Relaxed surfaces of CsCu2PaSe4 (C2/m)

Miller indices refer to the conventional cell with roughly a = 14.6 Å, b = 4.1 Å, c = 9.8 Å, beta = 130.4°. A slab's termination, or an adsorbate's site, needn't be the most stable one. Unless it was free, the lattice is the bulk crystal's, which may come from another functional.

A (001) slab (4 Cs, 8 Cu, 4 Pa and 16 Se atoms), relaxed in r2SCAN:
32
Lattice="7.4876 0 0 2.254 7.9011 0 0 0 31.9121" pbc="T T F"
Cs 4.464 0.857 8.534
Se 7.223 2.2 10.347
Se 8.353 6.173 10.354
Se 3.463 3.307 10.757
Se 4.578 7.219 10.77
Cu 5.521 2.696 12.001
Cu 6.65 6.648 12.008
Pa 0.003 -0.001 12.096
Cu 3.072 1.265 12.133
Pa 8.609 3.953 12.063
Cu 4.211 5.205 12.156
Se 5.14 0.672 13.385
Se 6.276 4.615 13.379
Se 1.391 1.753 13.804
Se 2.508 5.681 13.809
Cs 4.174 3.084 15.958
Cs 5.298 7.03 15.954
Se 5.828 0.46 18.108
Se 6.965 4.433 18.103
Se 2.079 1.541 18.527
Se 3.196 5.499 18.533
Cu 4.146 0.948 19.779
Pa 7.216 2.214 19.816
Cu 5.262 4.909 19.756
Pa 8.351 6.161 19.849
Cu 2.822 3.466 19.905
Cu 3.952 7.418 19.911
Se 4.894 2.895 21.142
Se 6.009 6.807 21.155
Se 7.483 0.013 21.565
Se 8.607 3.941 21.558
Cs 2.754 1.356 23.378

A (001) slab (2 Cs, 4 Cu, 2 Pa and 8 Se atoms), relaxed in r2SCAN with the first 6 atoms held:
16
Lattice="4.1082 0 0 -2.0541 7.2004 0 0 0 29.7523" pbc="T T F"
Cu 0 4.572 12.008
Pa 0 0 12.073
Cu 2.054 2.629 12.138
Se 2.054 4.772 13.388
Se 2.054 0.864 13.796
Cs 0 3.167 15.956
Cs 2.054 4.088 8.568
Se 0 6.329 10.281
Se 0 2.439 10.724
Se 2.054 5.397 18.024
Se 2.054 1.496 18.401
Cu 2.054 3.594 19.713
Cu 0 1.731 19.767
Pa 0 6.247 19.776
Se 0 3.797 21.061
Se 2.054 7.136 21.408
